Relaxed surfaces of Ba13B66 (P4/mmm)

Miller indices refer to the conventional cell with roughly a = 4.3 Å, c = 52.5 Å. A slab's termination, or an adsorbate's site, needn't be the most stable one. Unless it was free, the lattice is the bulk crystal's, which may come from another functional.

A (001) slab (66 B and 13 Ba atoms), relaxed in r2SCAN+rVV10 with the first 65 atoms held:
79
Lattice="4.2568 0 0 0 4.2568 0 0 0 65.3677" pbc="T T F"
Ba 2.128 2.128 12.108
B 0 0 12.983
B 1.254 0 14.237
B 3.003 0 14.237
B 0 1.254 14.237
B 0 3.003 14.237
B 0 0 15.492
Ba 2.128 2.128 16.371
B 0 0 17.243
B 1.254 0 18.498
B 3.003 0 18.498
B 0 1.254 18.498
B 0 3.003 18.498
B 0 0 19.752
Ba 2.128 2.128 20.628
B 0 0 21.503
B 1.254 0 22.758
B 3.003 0 22.758
B 0 1.254 22.758
B 0 3.003 22.758
B 0 0 24.013
Ba 2.128 2.128 24.885
B 0 0 25.764
B 1.254 0 27.019
B 3.003 0 27.019
B 0 1.254 27.019
B 0 3.003 27.019
B 0 0 28.272
Ba 2.128 2.128 29.148
B 0 0 30.028
B 1.252 0 31.289
B 3.005 0 31.289
B 0 1.252 31.289
B 0 3.005 31.289
B 0 0 32.564
Ba 2.128 2.128 33.356
Ba 0 0 36.27
B 2.128 2.128 37.062
B 2.128 0.877 38.337
B 0.877 2.128 38.337
B 3.38 2.128 38.337
B 2.128 3.38 38.337
B 2.128 2.128 39.599
Ba 0 0 40.477
B 2.128 2.128 41.354
B 2.128 0.874 42.608
B 0.874 2.128 42.608
B 3.383 2.128 42.608
B 2.128 3.383 42.608
B 2.128 2.128 43.863
Ba 0 0 44.74
B 2.128 2.128 45.614
B 2.128 0.874 46.869
B 0.874 2.128 46.869
B 3.383 2.128 46.869
B 2.128 3.383 46.869
B 2.128 2.128 48.123
Ba 0 0 48.997
B 2.128 2.128 49.875
B 2.128 0.874 51.13
B 0.874 2.128 51.13
B 3.383 2.128 51.13
B 2.128 3.383 51.13
B 2.128 2.128 52.383
Ba 0 0 53.26
Ba 2.128 2.128 7.866
B 0 0 8.696
B 1.253 0 9.962
B 3.003 0 9.962
B 0 1.253 9.962
B 0 3.003 9.962
B 0 0 11.225
B 2.128 2.128 54.142
B 2.128 0.875 55.405
B 0.875 2.128 55.405
B 3.382 2.128 55.405
B 2.128 3.382 55.405
B 2.128 2.128 56.671
Ba 0 0 57.501

A (103) slab (198 B and 39 Ba atoms), relaxed in r2SCAN+rVV10 with the first 144 atoms held:
237
Lattice="4.2568 0 0 0 54.0133 0 0 0 31.5463" pbc="T T F"
Ba 0 8.286 12.075
B 1.254 26.56 12.141
B 3.003 26.56 12.141
Ba 0 44.784 12.194
B 2.128 0.405 12.348
B 2.128 6.07 12.438
B 0 22.124 12.352
B 0 27.779 12.437
B 2.128 42.497 12.54
B 0.874 1.624 12.644
B 3.383 1.624 12.644
Ba 2.128 37.361 12.578
Ba 2.128 19.851 12.699
B 2.128 2.842 12.941
B 0 29.481 12.851
B 0 35.146 12.941
B 2.128 51.201 12.856
B 0 11.886 12.951
B 0 17.571 13.043
B 1.254 30.7 13.148
B 3.003 30.7 13.148
Ba 0 48.926 13.202
B 1.252 13.125 13.252
B 3.005 13.125 13.252
B 2.128 4.548 13.356
B 0 26.264 13.359
B 0 31.918 13.444
B 2.128 40.962 13.455
B 2.128 46.647 13.547
B 0 14.351 13.551
B 0.877 5.774 13.654
B 3.38 5.774 13.654
Ba 2.128 23.987 13.705
B 0.877 42.201 13.756
B 3.38 42.201 13.756
B 2.128 1.328 13.863
B 0 33.624 13.859
B 2.128 7.013 13.956
B 0 16.056 13.966
B 0 21.711 14.051
B 2.128 43.427 14.054
B 1.252 34.85 14.158
B 3.005 34.85 14.158
Ba 0 53.062 14.208
B 1.254 17.274 14.262
B 3.003 17.274 14.262
B 0 30.404 14.367
B 0 12.829 14.469
B 0 36.088 14.459
B 2.128 45.133 14.469
B 0 18.494 14.559
B 2.128 50.787 14.555
Ba 2.128 28.124 14.712
Ba 2.128 10.614 14.832
B 0.874 46.351 14.766
B 3.383 46.351 14.766
B 2.128 5.478 14.871
B 0 20.195 14.973
B 2.128 41.905 14.972
B 0 25.85 15.058
B 2.128 47.57 15.062
Ba 0 3.191 15.216
B 1.254 21.414 15.27
B 3.003 21.414 15.27
Ba 0 39.689 15.335
B 0 34.554 15.374
B 0 16.978 15.481
B 2.128 49.272 15.476
B 2.128 0.914 15.562
B 0 22.634 15.566
Ba 2.128 32.266 15.719
Ba 2.128 14.703 15.827
B 0.874 50.491 15.773
B 3.383 50.491 15.773
B 0 24.335 15.98
B 2.128 46.054 15.984
B 0 29.99 16.065
B 2.128 51.71 16.07
Ba 0 7.279 16.211
B 0 12.414 16.172
B 1.254 25.554 16.277
B 3.003 25.554 16.277
Ba 0 43.777 16.33
B 0 21.118 16.488
B 2.128 53.412 16.484
B 2.128 5.064 16.574
B 0 26.773 16.573
Ba 2.128 36.354 16.714
B 2.128 41.49 16.676
B 0.874 0.618 16.781
B 3.383 0.618 16.781
Ba 2.128 18.845 16.835
B 0 28.475 16.987
B 2.128 50.194 16.992
B 2.128 1.836 17.077
B 0 10.88 17.087
B 0 34.14 17.078
B 0 16.565 17.18
B 1.254 29.694 17.284
B 3.003 29.694 17.284
Ba 0 47.919 17.338
B 1.252 12.118 17.388
B 3.005 12.118 17.388
B 2.128 3.541 17.492
B 0 25.257 17.495
B 0 30.912 17.58
B 2.128 39.956 17.591
B 0 13.345 17.687
B 2.128 45.641 17.683
B 0.877 4.768 17.79
B 3.38 4.768 17.79
Ba 2.128 22.981 17.841
B 0.877 41.194 17.892
B 3.38 41.194 17.892
B 2.128 0.321 17.999
B 0 32.617 17.996
B 2.128 6.006 18.092
B 0 15.05 18.102
B 0 20.705 18.187
B 2.128 42.42 18.19
B 1.252 33.844 18.294
B 3.005 33.844 18.294
Ba 0 52.056 18.344
B 1.254 16.268 18.398
B 3.003 16.268 18.398
B 0 29.397 18.503
B 0 11.822 18.605
B 0 35.082 18.595
B 2.128 44.126 18.605
B 0 17.487 18.695
B 2.128 49.781 18.691
Ba 2.128 27.117 18.848
B 0.874 45.344 18.902
B 3.383 45.344 18.902
B 2.128 4.472 19.007
Ba 2.128 9.608 18.968
B 0 19.189 19.109
B 2.128 40.898 19.108
B 0 24.844 19.194
B 2.128 46.563 19.198
Ba 0 2.185 19.352
B 1.254 20.408 19.406
B 3.003 20.408 19.406
Ba 0 38.683 19.471
B 0 14.185 8.255
B 2.128 43.292 8.755
B 0 12.735 8.977
B 1.296 14.082 9.214
B 2.96 14.082 9.214
B 0 18.488 9.224
B 0 15.338 9.468
B 2.128 41.838 9.469
B 0.832 43.184 9.712
B 3.425 43.184 9.712
B 2.128 47.59 9.726
B 0 16.981 9.831
B 2.128 44.44 9.973
Ba 0 53.969 10.097
B 1.3 18.254 10.171
B 2.957 18.254 10.171
B 0 22.634 10.253
B 2.128 46.086 10.334
B 0 13.845 10.366
B 0 19.518 10.482
Ba 2.128 11.597 10.565
Ba 2.128 29.026 10.591
B 2.128 51.791 10.562
B 0.829 47.359 10.674
B 3.428 47.359 10.674
B 0 21.139 10.888
B 2.128 42.944 10.862
B 0 26.82 11.012
B 2.128 48.637 10.971
Ba 0 4.154 11.094
Ba 0 40.691 11.056
B 1.299 22.409 11.201
B 2.958 22.409 11.201
B 0 17.965 11.312
B 2.128 50.286 11.333
B 2.128 1.917 11.404
B 0 23.686 11.491
Ba 2.128 33.226 11.595
Ba 2.128 15.695 11.682
B 0.854 51.502 11.675
B 3.403 51.502 11.675
B 0 25.336 11.839
B 2.128 47.076 11.815
B 0 30.996 11.91
B 2.128 52.742 12.001
B 0 13.408 12.052
B 0 33.556 19.495
B 2.128 48.24 19.545
B 0 15.966 19.635
B 0 21.62 19.683
B 2.128 53.906 19.731
Ba 2.128 13.73 19.945
Ba 2.128 31.26 19.866
B 0.854 49.48 19.871
B 3.403 49.48 19.871
B 0 23.298 20.041
B 2.128 45.051 20.143
B 0 28.969 20.235
B 2.128 50.695 20.214
B 1.275 24.541 20.373
B 2.982 24.541 20.373
Ba 0 6.276 20.49
Ba 0 42.815 20.452
B 0 20.119 20.643
B 2.128 52.345 20.575
B 2.128 4.025 20.684
B 0 25.758 20.716
B 0.829 53.623 20.873
B 3.428 53.623 20.873
Ba 2.128 17.861 20.952
Ba 2.128 35.357 20.988
B 2.128 49.191 20.984
B 0 27.408 21.08
B 2.128 0.882 21.212
B 0 33.106 21.179
B 1.3 28.685 21.377
B 2.957 28.685 21.377
Ba 0 47.013 21.449
B 0 24.251 21.478
B 2.128 2.528 21.573
B 0 29.961 21.716
B 0.832 3.784 21.834
B 3.425 3.784 21.834
B 2.128 53.392 21.82
Ba 2.128 22.053 21.938
B 2.128 5.131 22.078
B 0 31.609 22.072
B 0 28.456 22.325
B 1.296 32.865 22.331
B 2.961 32.865 22.331
B 0 34.211 22.574
B 2.128 3.677 22.791
B 0 32.758 23.289

A (101) slab (198 B and 39 Ba atoms), relaxed in r2SCAN+rVV10 with the first 84 atoms held:
237
Lattice="4.2568 0 0 0 52.6543 0 0 0 28.3682" pbc="T T F"
B 2.128 7.887 11.971
Ba 0 49.845 11.983
B 0 36.337 12.143
B 0 14.941 12.166
Ba 2.128 25.639 12.155
Ba 0 1.433 12.327
B 2.128 43.391 12.339
B 0 19.198 12.509
Ba 2.128 29.882 12.499
Ba 0 5.682 12.671
B 2.128 47.648 12.681
Ba 2.128 34.131 12.843
B 0 23.445 12.854
Ba 0 9.876 13.011
B 2.128 51.895 13.026
B 0 27.691 13.198
Ba 2.128 38.325 13.184
B 0 13.57 13.311
B 2.128 3.488 13.37
B 1.252 14.84 13.414
B 3.005 14.84 13.414
B 0 16.098 13.516
B 0 31.938 13.543
B 2.128 42.019 13.483
B 0.877 43.29 13.586
B 3.38 43.29 13.586
B 2.128 7.745 13.718
B 0 17.847 13.658
B 2.128 44.548 13.688
B 1.254 19.097 13.759
B 3.003 19.097 13.759
B 2.128 46.297 13.83
B 0 20.347 13.861
B 0 36.195 13.89
B 0.874 47.547 13.932
B 3.383 47.547 13.932
B 0 22.093 14.002
B 2.128 48.798 14.033
B 1.254 23.344 14.104
B 3.003 23.344 14.104
B 0 24.594 14.205
B 2.128 50.543 14.175
B 0 26.339 14.347
B 0.874 51.794 14.276
B 3.383 51.794 14.276
B 2.128 0.39 14.377
B 1.254 27.59 14.448
B 3.003 27.59 14.448
B 2.128 2.136 14.519
B 0 28.841 14.55
B 0.874 3.387 14.62
B 3.383 3.387 14.62
B 2.128 4.636 14.722
B 0 14.739 14.662
B 0 30.586 14.691
B 1.254 31.837 14.793
B 3.003 31.837 14.793
B 2.128 43.189 14.834
B 2.128 6.386 14.864
B 0 33.086 14.894
B 0.877 7.644 14.966
B 3.38 7.644 14.966
B 0 18.995 15.009
B 0 34.836 15.036
B 2.128 8.914 15.069
B 1.252 36.094 15.138
B 3.005 36.094 15.138
B 0 37.364 15.241
B 2.128 47.446 15.182
Ba 2.128 12.609 15.368
B 0 23.242 15.354
Ba 0 41.058 15.541
B 2.128 51.693 15.526
Ba 2.128 16.803 15.709
B 0 27.489 15.698
B 2.128 3.285 15.871
Ba 0 45.251 15.881
B 0 31.735 16.043
Ba 2.128 21.052 16.053
B 2.128 7.543 16.213
Ba 0 49.5 16.225
B 0 14.597 16.409
Ba 2.128 25.295 16.397
B 0 35.992 16.386
Ba 2.128 25.924 7.953
B 0 36.777 8.045
Ba 0 1.711 8.123
B 0 15.071 8.31
Ba 2.128 30.223 8.272
Ba 0 6.018 8.447
Ba 2.128 34.417 8.498
B 2.128 43.533 8.48
B 0 19.494 8.585
B 0 23.818 8.744
Ba 0 10.215 8.824
Ba 2.128 38.735 8.807
B 2.128 47.947 8.761
B 0 28.034 8.929
B 2.128 52.262 8.919
B 2.128 3.825 9.097
B 0 13.709 9.212
B 1.301 15.096 9.265
B 2.956 15.096 9.265
B 0 16.399 9.31
B 0 32.298 9.271
B 0 18.101 9.427
B 2.128 42.172 9.383
B 0.828 43.548 9.437
B 3.429 43.548 9.437
B 2.128 8.103 9.451
B 2.128 44.854 9.484
B 1.3 19.422 9.555
B 2.956 19.422 9.555
B 0 20.741 9.635
B 0 36.514 9.641
B 2.128 46.553 9.603
B 0 22.443 9.736
B 0.828 47.872 9.732
B 3.429 47.872 9.732
B 2.128 49.19 9.814
B 1.275 23.702 9.882
B 2.981 23.702 9.882
B 2.128 50.89 9.913
B 0 24.987 10.015
B 0 26.705 10.117
B 0.853 52.147 10.057
B 3.404 52.147 10.057
B 2.128 0.779 10.187
B 1.255 27.948 10.193
B 3.002 27.948 10.193
B 2.128 2.497 10.287
B 0 29.197 10.291
B 0.874 3.739 10.361
B 3.383 3.739 10.361
B 0 15.038 10.423
B 0 30.94 10.428
B 2.128 4.985 10.459
B 1.256 32.186 10.536
B 3.001 32.186 10.536
B 2.128 6.734 10.594
B 0 33.44 10.637
B 2.128 43.492 10.597
B 0.878 7.985 10.715
B 3.379 7.985 10.715
B 0 19.33 10.726
B 2.128 9.257 10.802
B 0 35.171 10.813
B 1.263 36.444 10.903
B 2.993 36.444 10.903
B 2.128 47.78 10.902
B 0 37.717 10.975
B 0 23.607 11.091
Ba 2.128 12.889 11.166
Ba 0 41.326 11.318
B 2.128 52.055 11.265
Ba 2.128 17.117 11.449
B 0 27.851 11.454
B 2.128 3.644 11.624
Ba 0 45.575 11.621
Ba 2.128 21.396 11.786
B 0 32.085 11.792
Ba 0 1.087 16.595
B 2.128 43.034 16.606
Ba 2.128 29.546 16.741
B 0 18.837 16.755
Ba 0 5.365 16.931
B 2.128 47.292 16.925
B 0 23.075 17.112
Ba 2.128 33.78 17.062
Ba 0 9.594 17.214
B 2.128 51.533 17.282
Ba 2.128 37.89 17.433
B 0 27.336 17.472
B 0 13.225 17.577
B 2.128 3.154 17.654
B 1.251 14.497 17.665
B 3.006 14.497 17.665
B 0 15.748 17.786
B 0 31.653 17.836
B 2.128 41.682 17.797
B 0 17.495 17.92
B 0.877 42.959 17.863
B 3.38 42.959 17.863
B 2.128 7.445 17.957
B 1.254 18.742 18.018
B 3.002 18.742 18.018
B 0 35.846 18.043
B 2.128 44.212 17.969
B 0 19.983 18.092
B 2.128 45.956 18.088
B 0 21.698 18.191
B 0.874 47.201 18.187
B 3.383 47.201 18.187
B 1.275 22.982 18.322
B 2.982 22.982 18.322
B 2.128 48.442 18.265
B 2.128 50.159 18.362
B 0 24.234 18.464
B 0.856 51.438 18.495
B 3.401 51.438 18.495
B 2.128 0.039 18.644
B 0 25.927 18.562
B 1.301 27.243 18.646
B 2.956 27.243 18.646
B 2.128 1.742 18.745
B 0.828 3.062 18.825
B 3.429 3.062 18.825
B 0 28.554 18.754
B 0 14.379 18.928
B 0 30.226 18.907
B 2.128 4.383 18.953
B 1.304 31.502 19.004
B 2.953 31.502 19.004
B 2.128 6.084 19.071
B 0.827 7.388 19.116
B 3.429 7.388 19.116
B 2.128 42.872 19.128
B 2.128 8.775 19.168
B 0 32.865 19.153
B 1.332 35.635 19.186
B 2.925 35.635 19.186
B 0 18.655 19.282
B 0 34.536 19.336
B 0 22.864 19.466
B 2.128 47.116 19.453
Ba 2.128 12.267 19.556
B 0 27.171 19.615
B 2.128 51.319 19.649
B 2.128 2.988 19.795
B 0 36.236 19.767
Ba 0 40.945 19.829
Ba 2.128 16.464 19.933
B 0 31.464 19.975
B 2.128 7.412 20.07
Ba 0 45.035 20.124
Ba 2.128 20.772 20.259
Ba 0 49.289 20.44

A (113) slab (264 B and 52 Ba atoms), relaxed in r2SCAN+rVV10:
316
Lattice="6.02 0 0 3.01 53.2531 0 0 0 30.2127" pbc="T T F"
B 2.208 31.869 8.021
B 3.812 31.869 8.021
Ba 6.02 29.544 8.329
B 3.01 28.777 8.535
B 3.01 30.456 8.55
B 2.216 36.111 8.819
B 3.804 36.111 8.819
B 0.802 2.825 9.076
B 5.218 2.825 9.076
B 3.01 32.986 9.054
Ba 6.02 33.836 9.065
B 2.158 27.586 9.167
B 3.862 27.586 9.167
Ba 3.01 0.49 9.399
B 3.01 34.67 9.351
B 6.02 1.416 9.618
B 3.01 52.989 9.63
B 0.795 7.079 9.845
B 5.225 7.079 9.845
B 2.159 31.556 9.77
B 3.861 31.556 9.77
B 3.01 37.238 9.867
Ba 6.02 37.917 9.853
B 5.225 42.838 9.921
B 6.814 42.838 9.921
B 6.02 3.952 10.1
Ba 3.01 4.802 10.103
B 5.118 27.118 10.159
B 6.922 27.118 10.159
Ba 3.01 40.772 10.304
B 3.86 51.796 10.265
B 8.179 51.796 10.265
B 6.02 5.641 10.384
Ba 3.01 24.821 10.444
B 2.163 35.751 10.546
B 3.857 35.751 10.546
B 6.02 41.427 10.532
B 5.225 47.121 10.599
B 6.815 47.121 10.599
B 6.02 24.038 10.715
B 0.851 2.528 10.828
B 5.168 2.528 10.828
B 6.02 25.753 10.788
B 6.02 8.214 10.885
Ba 3.01 8.899 10.876
B 5.141 31.334 10.923
B 6.899 31.334 10.923
B 6.02 44.022 10.9
Ba 3.01 44.9 10.904
B 2.215 13.868 10.958
B 3.805 13.868 10.958
B 6.02 45.714 11.182
Ba 6.02 11.792 11.332
B 6.02 28.211 11.28
B 5.129 51.336 11.252
B 6.911 51.336 11.252
B 5.145 22.879 11.355
B 6.895 22.879 11.355
Ba 3.01 29.118 11.545
B 0.847 6.73 11.574
B 5.173 6.73 11.574
B 3.01 12.453 11.56
B 6.02 29.937 11.571
B 6.02 48.263 11.616
Ba 3.01 49.106 11.587
B 2.215 18.148 11.66
B 3.805 18.148 11.66
B 5.144 35.538 11.681
B 6.896 35.538 11.681
B 5.174 42.602 11.669
B 6.866 42.602 11.669
B 3.01 15.046 11.945
B 5.127 26.814 11.915
B 6.913 26.814 11.915
B 6.02 49.965 11.921
B 2.132 2.313 11.98
B 3.888 2.313 11.98
Ba 6.02 15.926 11.951
B 6.02 32.418 12.012
B 3.01 16.739 12.237
Ba 3.01 33.279 12.187
B 2.114 22.364 12.342
B 3.906 22.364 12.342
B 6.02 34.14 12.32
B 5.171 46.818 12.348
B 6.869 46.818 12.348
B 6.02 52.444 12.361
Ba 6.02 0.105 12.623
B 3.01 0.919 12.639
B 2.134 6.525 12.71
B 3.886 6.525 12.71
B 2.164 13.622 12.705
B 3.856 13.622 12.705
B 3.01 19.287 12.68
Ba 6.02 20.132 12.661
B 5.134 31.026 12.674
B 6.906 31.026 12.674
B 6.02 36.648 12.75
B 3.886 42.417 12.809
B 8.154 42.417 12.809
Ba 3.01 37.442 12.904
B 3.01 20.987 12.989
B 5.13 51.054 13.013
B 6.91 51.054 13.013
B 3.01 3.405 13.061
B 2.123 26.6 13.135
B 3.897 26.6 13.135
Ba 6.02 4.269 13.23
Ba 6.02 40.214 13.334
B 3.01 5.13 13.357
B 2.161 17.839 13.41
B 3.859 17.839 13.41
B 5.136 35.236 13.415
B 6.904 35.236 13.415
B 3.01 41.012 13.447
B 3.01 23.469 13.452
B 3.888 46.629 13.494
B 8.152 46.629 13.494
B 2.125 2.018 13.734
B 3.895 2.018 13.734
Ba 6.02 24.402 13.728
B 3.01 7.642 13.773
B 0.876 13.432 13.843
B 5.144 13.432 13.843
B 3.01 25.202 13.777
Ba 6.02 8.438 13.922
B 2.122 30.81 13.913
B 3.898 30.81 13.913
B 3.01 43.52 13.877
Ba 6.02 44.38 14.038
B 2.122 22.063 14.096
B 3.898 22.063 14.096
B 3.01 45.244 14.156
B 3.897 50.854 14.229
B 8.143 50.854 14.229
B 3.01 27.68 14.252
B 2.126 6.235 14.446
B 3.894 6.235 14.446
Ba 3.01 11.224 14.355
Ba 6.02 28.537 14.407
B 6.02 12.024 14.474
B 3.894 42.121 14.544
B 8.146 42.121 14.544
B 5.141 17.645 14.555
B 6.899 17.645 14.555
B 3.01 29.411 14.577
B 2.126 35.022 14.636
B 3.894 35.022 14.636
B 3.01 47.73 14.565
Ba 6.02 48.608 14.728
B 6.02 14.53 14.917
B 2.123 26.288 14.895
B 3.897 26.288 14.895
B 3.01 49.463 14.876
B 0.887 1.813 14.973
B 5.133 1.813 14.973
B 3.01 31.895 15.005
Ba 3.01 15.388 15.084
Ba 6.02 32.761 15.129
B 6.02 16.254 15.208
B 3.897 46.336 15.239
B 8.143 46.336 15.239
B 5.133 21.861 15.318
B 6.907 21.861 15.318
B 3.01 33.619 15.296
B 3.01 51.939 15.337
Ba 6.02 52.795 15.485
B 6.02 0.419 15.648
B 0.884 13.127 15.576
B 5.136 13.127 15.576
B 6.02 18.738 15.636
B 0.884 6.028 15.669
B 5.136 6.028 15.669
B 2.131 30.504 15.658
B 3.889 30.504 15.658
B 3.01 36.125 15.738
Ba 3.01 19.612 15.806
B 5.136 41.915 15.767
B 6.904 41.915 15.767
Ba 6.02 36.925 15.857
B 6.02 20.469 15.961
B 3.897 50.548 15.984
B 8.143 50.548 15.984
B 6.02 2.905 16.056
B 5.132 26.086 16.117
B 6.908 26.086 16.117
Ba 3.01 3.769 16.175
B 6.02 4.629 16.336
B 5.132 17.339 16.299
B 6.908 17.339 16.299
Ba 3.01 39.711 16.291
B 6.02 22.947 16.436
B 2.134 34.717 16.37
B 3.886 34.717 16.37
B 6.02 40.508 16.44
Ba 3.01 23.747 16.485
B 5.135 46.131 16.479
B 6.905 46.131 16.479
B 0.878 1.52 16.719
B 5.142 1.52 16.719
B 6.02 7.137 16.765
B 2.126 12.913 16.798
B 3.894 12.913 16.798
B 6.02 24.68 16.761
B 5.171 30.31 16.802
B 6.869 30.31 16.802
Ba 3.01 7.936 16.879
B 6.02 43.019 16.855
Ba 3.01 43.88 16.982
B 5.133 21.549 17.078
B 6.907 21.549 17.078
B 6.02 27.162 17.224
B 6.02 44.744 17.152
B 5.13 50.349 17.2
B 6.91 50.349 17.2
Ba 6.02 10.707 17.309
B 0.876 5.732 17.404
B 5.144 5.732 17.404
B 3.01 11.501 17.462
B 2.124 17.123 17.539
B 3.896 17.123 17.539
B 6.02 28.863 17.533
B 5.173 34.527 17.508
B 6.866 34.527 17.508
B 5.144 41.624 17.503
B 6.896 41.624 17.503
Ba 3.01 28.018 17.552
B 6.02 47.23 17.574
Ba 3.01 48.044 17.59
B 2.161 1.331 17.864
B 3.859 1.331 17.864
B 3.01 14.01 17.893
B 5.124 25.785 17.871
B 6.916 25.785 17.871
B 6.02 48.958 17.852
Ba 6.02 14.87 18.026
B 6.02 31.41 17.976
B 3.01 15.732 18.201
B 5.142 45.836 18.232
B 6.898 45.836 18.232
B 2.117 21.335 18.298
B 3.903 21.335 18.298
Ba 3.01 32.223 18.262
B 6.02 33.103 18.268
B 6.02 51.437 18.292
B 2.164 5.547 18.543
B 3.856 5.547 18.543
B 2.134 12.611 18.532
B 3.886 12.611 18.532
B 3.01 18.213 18.642
B 5.225 30.002 18.552
B 6.815 30.002 18.552
B 3.857 41.419 18.639
B 8.183 41.419 18.639
Ba 3.01 52.296 18.626
B 6.02 53.14 18.597
Ba 6.02 19.032 18.668
B 6.02 35.697 18.653
B 3.01 19.938 18.933
B 2.135 25.27 18.858
B 3.885 25.27 18.858
Ba 3.01 36.358 18.881
B 3.01 2.435 19.031
B 5.129 50.066 18.961
B 6.911 50.066 18.961
Ba 6.02 3.249 19.309
B 3.01 4.128 19.313
B 2.131 16.815 19.29
B 3.889 16.815 19.29
B 5.225 34.281 19.255
B 6.815 34.281 19.255
Ba 6.02 39.251 19.336
B 3.01 39.936 19.328
B 3.01 22.396 19.424
B 3.861 45.621 19.385
B 8.178 45.621 19.385
B 3.01 24.111 19.497
B 2.215 1.029 19.614
B 3.805 1.029 19.614
B 3.01 6.723 19.681
B 0.847 12.398 19.667
B 5.173 12.398 19.667
Ba 6.02 23.328 19.769
B 3.01 42.508 19.828
Ba 6.02 7.377 19.908
B 3.86 49.606 19.948
B 8.179 49.606 19.948
B 2.108 21.031 20.053
B 3.912 21.031 20.053
Ba 6.02 43.347 20.11
B 3.01 44.197 20.112
B 2.215 5.311 20.291
B 3.804 5.311 20.291
B 6.02 10.911 20.345
Ba 3.01 10.233 20.36
B 5.169 16.594 20.443
B 6.871 16.594 20.443
B 3.805 41.07 20.368
B 8.235 41.07 20.368
B 3.01 46.733 20.594
B 3.01 48.413 20.583
Ba 6.02 47.659 20.814
B 6.02 13.479 20.862
B 5.168 20.563 21.046
B 6.872 20.563 21.046
Ba 3.01 14.314 21.148
B 3.812 45.324 21.137
B 8.228 45.324 21.137
B 6.02 15.163 21.158
B 0.794 12.039 21.393
B 5.226 12.039 21.393
B 6.02 17.693 21.663
B 6.02 19.372 21.678
Ba 3.01 18.605 21.884
B 5.218 16.281 22.192
B 6.822 16.281 22.192
